Relaxed structures from a DFT study of the reaction SiH4(g) → SiH3* + H* (dissociative adsorption; SiH3 goes to the N atom and H to the In atom) at two bonded surface atoms (bare In and bare N) on clean InN(10-10)

They can include metastable forms and reference structures, such as a clean host or a free molecule. Learned potentials proposed many of the starting structures, and made any amorphous part.

A slab (H20In48N48Si), relaxed in r2SCAN+rVV10 with the first 48 atoms held:
117
Lattice="14.1508 0 0 0 11.4112 0 0 0 25" pbc="T T F"
H 0 5.147 6
H 3.538 5.147 6
H 7.075 5.147 6
H 10.613 5.147 6
H 0 10.852 6
H 3.538 10.852 6
H 7.075 10.852 6
H 10.613 10.852 6
H 0 2.487 6.701
H 3.538 2.487 6.701
H 7.075 2.487 6.701
H 10.613 2.487 6.701
H 0 8.193 6.701
H 3.538 8.193 6.701
H 7.075 8.193 6.701
H 10.613 8.193 6.701
In 0 0 7.658
In 3.538 0 7.658
In 7.075 0 7.658
In 10.613 0 7.658
N 0 2.165 7.658
N 3.538 2.165 7.658
N 7.075 2.165 7.658
N 10.613 2.165 7.658
In 0 5.706 7.658
In 3.538 5.706 7.658
In 7.075 5.706 7.658
In 10.613 5.706 7.658
N 0 7.87 7.658
N 3.538 7.87 7.658
N 7.075 7.87 7.658
N 10.613 7.87 7.658
In 1.769 2.853 8.68
In 5.307 2.853 8.68
In 8.844 2.853 8.68
In 12.382 2.853 8.68
N 1.769 5.018 8.68
N 5.307 5.018 8.68
N 8.844 5.018 8.68
N 12.382 5.018 8.68
In 1.769 8.558 8.68
In 5.307 8.558 8.68
In 8.844 8.558 8.68
In 12.382 8.558 8.68
N 1.769 10.723 8.68
N 5.307 10.723 8.68
N 8.844 10.723 8.68
N 12.382 10.723 8.68
N 1.771 2.131 10.703
N 5.307 2.13 10.701
N 8.839 2.132 10.705
N 12.381 2.129 10.703
In 1.769 5.655 10.737
In 5.306 5.655 10.736
In 8.844 5.653 10.737
In 12.382 5.655 10.737
N 1.768 7.835 10.703
N 5.306 7.835 10.702
N 8.846 7.834 10.702
N 12.383 7.835 10.703
In 1.771 11.363 10.737
In 5.306 11.364 10.734
In 8.844 11.364 10.736
In 12.383 11.361 10.738
In 0.001 2.844 11.695
In 3.542 2.848 11.701
In 7.069 2.848 11.705
In 10.611 2.844 11.696
In 3.537 8.548 11.695
In 7.076 8.546 11.693
In 0 8.552 11.696
In 10.614 8.551 11.696
N 0 4.998 11.766
N 3.538 5.002 11.766
N 7.075 5.001 11.766
N 10.613 4.997 11.766
N 0.002 10.705 11.769
N 3.541 10.702 11.77
N 7.073 10.701 11.765
N 10.612 10.705 11.768
N -0.001 2.115 13.78
N 3.539 2.12 13.771
N 7.067 2.118 13.782
N 10.611 2.114 13.781
N 0.002 7.822 13.78
N 3.541 7.821 13.78
N 7.073 7.82 13.779
N 10.613 7.82 13.779
In 0.002 5.666 13.882
In 3.548 5.661 13.883
In 7.064 5.659 13.884
In 10.611 5.665 13.881
In 0.003 11.372 13.886
In 3.538 11.379 13.877
In 7.08 11.376 13.868
In 10.613 11.371 13.885
In 1.771 3.001 14.539
In 8.839 2.999 14.544
In 12.381 3.001 14.545
In 1.771 8.706 14.545
In 5.307 8.708 14.54
In 8.843 8.703 14.542
In 12.383 8.704 14.546
In 5.301 2.981 14.612
N 1.772 5.02 14.82
N 5.306 5.015 14.836
N 8.841 5.019 14.82
N 12.382 5.021 14.822
N 1.775 10.727 14.83
N 5.311 10.733 14.844
N 8.84 10.724 14.828
N 12.383 10.724 14.825
H 5.059 1.765 16.41
H 6.987 0.343 16.908
Si 5.646 0.755 17.372
H 4.672 11.091 17.623
H 5.801 1.564 18.614

A slab (H20In48N48Si), relaxed in r2SCAN+rVV10 with the first 48 atoms held:
117
Lattice="14.1508 0 0 0 11.4112 0 0 0 25" pbc="T T F"
H 0 5.147 6
H 3.538 5.147 6
H 7.075 5.147 6
H 10.613 5.147 6
H 0 10.852 6
H 3.538 10.852 6
H 7.075 10.852 6
H 10.613 10.852 6
H 0 2.487 6.701
H 3.538 2.487 6.701
H 7.075 2.487 6.701
H 10.613 2.487 6.701
H 0 8.193 6.701
H 3.538 8.193 6.701
H 7.075 8.193 6.701
H 10.613 8.193 6.701
In 0 0 7.658
In 3.538 0 7.658
In 7.075 0 7.658
In 10.613 0 7.658
N 0 2.165 7.658
N 3.538 2.165 7.658
N 7.075 2.165 7.658
N 10.613 2.165 7.658
In 0 5.706 7.658
In 3.538 5.706 7.658
In 7.075 5.706 7.658
In 10.613 5.706 7.658
N 0 7.87 7.658
N 3.538 7.87 7.658
N 7.075 7.87 7.658
N 10.613 7.87 7.658
In 1.769 2.853 8.68
In 5.307 2.853 8.68
In 8.844 2.853 8.68
In 12.382 2.853 8.68
N 1.769 5.018 8.68
N 5.307 5.018 8.68
N 8.844 5.018 8.68
N 12.382 5.018 8.68
In 1.769 8.558 8.68
In 5.307 8.558 8.68
In 8.844 8.558 8.68
In 12.382 8.558 8.68
N 1.769 10.723 8.68
N 5.307 10.723 8.68
N 8.844 10.723 8.68
N 12.382 10.723 8.68
N 1.768 2.13 10.701
N 5.307 2.13 10.701
N 8.842 2.131 10.705
N 12.385 2.131 10.705
In 1.768 5.654 10.737
In 5.307 5.655 10.736
In 8.844 5.655 10.738
In 12.383 5.654 10.738
N 1.767 7.834 10.702
N 5.309 7.835 10.702
N 8.844 7.835 10.703
N 12.382 7.835 10.703
In 1.767 11.363 10.735
In 5.309 11.363 10.735
In 8.844 11.362 10.738
In 12.383 11.362 10.738
In 0.004 2.845 11.703
In 3.538 2.848 11.696
In 7.072 2.845 11.702
In 10.613 2.845 11.696
In 3.538 8.545 11.692
In 0 8.551 11.696
In 7.076 8.551 11.696
In 10.613 8.552 11.696
N 0 4.998 11.768
N 3.538 5.002 11.765
N 7.075 4.998 11.768
N 10.613 4.998 11.767
N 0.001 10.705 11.771
N 3.538 10.698 11.757
N 7.074 10.705 11.771
N 10.613 10.705 11.769
N 0.005 2.117 13.788
N 3.538 2.117 13.762
N 7.071 2.117 13.787
N 10.614 2.116 13.781
N 0.002 7.821 13.78
N 3.538 7.821 13.777
N 7.073 7.822 13.78
N 10.613 7.822 13.779
In 0.008 5.664 13.884
In 3.538 5.663 13.882
In 7.067 5.664 13.885
In 10.613 5.666 13.882
In 0.002 11.373 13.887
In 3.537 11.374 13.858
In 7.073 11.374 13.887
In 10.613 11.372 13.885
In 8.843 3.003 14.544
In 12.384 3.002 14.545
In 1.771 8.71 14.541
In 5.304 8.71 14.54
In 8.843 8.705 14.544
In 12.383 8.705 14.544
In 1.778 2.991 14.57
In 5.299 2.992 14.57
N 1.772 5.018 14.83
N 5.303 5.019 14.834
N 8.842 5.023 14.823
N 12.384 5.022 14.823
N 1.777 10.731 14.833
N 5.298 10.731 14.833
N 8.843 10.725 14.828
N 12.383 10.725 14.828
H 2.377 2.072 16.766
H 4.772 2.095 16.768
H 3.597 0.068 17.435
Si 3.579 1.539 17.483
H 3.577 2.081 18.861

A slab (H20In48N48Si), relaxed in r2SCAN+rVV10 with the first 48 atoms held:
117
Lattice="14.1508 0 0 0 11.4112 0 0 0 25" pbc="T T F"
H 0 5.147 6
H 3.538 5.147 6
H 7.075 5.147 6
H 10.613 5.147 6
H 0 10.852 6
H 3.538 10.852 6
H 7.075 10.852 6
H 10.613 10.852 6
H 0 2.487 6.701
H 3.538 2.487 6.701
H 7.075 2.487 6.701
H 10.613 2.487 6.701
H 0 8.193 6.701
H 3.538 8.193 6.701
H 7.075 8.193 6.701
H 10.613 8.193 6.701
In 0 0 7.658
In 3.538 0 7.658
In 7.075 0 7.658
In 10.613 0 7.658
N 0 2.165 7.658
N 3.538 2.165 7.658
N 7.075 2.165 7.658
N 10.613 2.165 7.658
In 0 5.706 7.658
In 3.538 5.706 7.658
In 7.075 5.706 7.658
In 10.613 5.706 7.658
N 0 7.87 7.658
N 3.538 7.87 7.658
N 7.075 7.87 7.658
N 10.613 7.87 7.658
In 1.769 2.853 8.68
In 5.307 2.853 8.68
In 8.844 2.853 8.68
In 12.382 2.853 8.68
N 1.769 5.018 8.68
N 5.307 5.018 8.68
N 8.844 5.018 8.68
N 12.382 5.018 8.68
In 1.769 8.558 8.68
In 5.307 8.558 8.68
In 8.844 8.558 8.68
In 12.382 8.558 8.68
N 1.769 10.723 8.68
N 5.307 10.723 8.68
N 8.844 10.723 8.68
N 12.382 10.723 8.68
N 1.769 2.13 10.702
N 5.307 2.129 10.702
N 8.844 2.13 10.703
N 12.383 2.13 10.703
In 1.77 5.655 10.737
In 5.307 5.655 10.737
In 8.844 5.655 10.737
In 12.382 5.655 10.738
N 1.768 7.835 10.703
N 5.307 7.835 10.703
N 8.845 7.835 10.703
N 12.382 7.835 10.703
In 1.769 11.362 10.736
In 5.307 11.361 10.737
In 8.845 11.362 10.736
In 12.382 11.361 10.737
In 0.001 2.845 11.696
In 3.539 2.845 11.697
In 7.074 2.845 11.698
In 10.613 2.845 11.695
In 0 8.551 11.696
In 3.537 8.55 11.695
In 7.076 8.55 11.695
In 10.613 8.551 11.696
N 0 4.999 11.769
N 3.538 4.999 11.767
N 7.076 4.999 11.768
N 10.613 4.999 11.769
N 0 10.705 11.768
N 3.537 10.703 11.766
N 7.076 10.703 11.766
N 10.613 10.705 11.767
N 0.001 2.116 13.781
N 3.534 2.115 13.775
N 7.078 2.115 13.778
N 10.614 2.116 13.78
N 0 7.82 13.781
N 3.538 7.82 13.779
N 7.076 7.82 13.779
N 10.614 7.82 13.78
In 0.003 5.666 13.885
In 3.548 5.664 13.883
In 7.065 5.663 13.884
In 10.611 5.666 13.884
In 0.001 11.372 13.883
In 3.535 11.372 13.88
In 7.079 11.373 13.88
In 10.613 11.372 13.883
In 1.77 3.003 14.544
In 8.844 3.003 14.54
In 12.383 3.002 14.545
In 1.77 8.705 14.545
In 5.307 8.71 14.537
In 8.844 8.706 14.544
In 12.382 8.706 14.545
In 5.305 2.977 14.563
N 1.774 5.023 14.83
N 5.306 5.012 14.836
N 8.84 5.022 14.83
N 12.382 5.021 14.827
N 1.769 10.725 14.828
N 5.307 10.729 14.821
N 8.845 10.725 14.827
N 12.382 10.726 14.826
H 5.261 2.449 16.771
H 6.632 4.287 17.539
H 4.165 4.385 17.711
Si 5.379 3.552 17.801
H 5.445 2.839 19.101
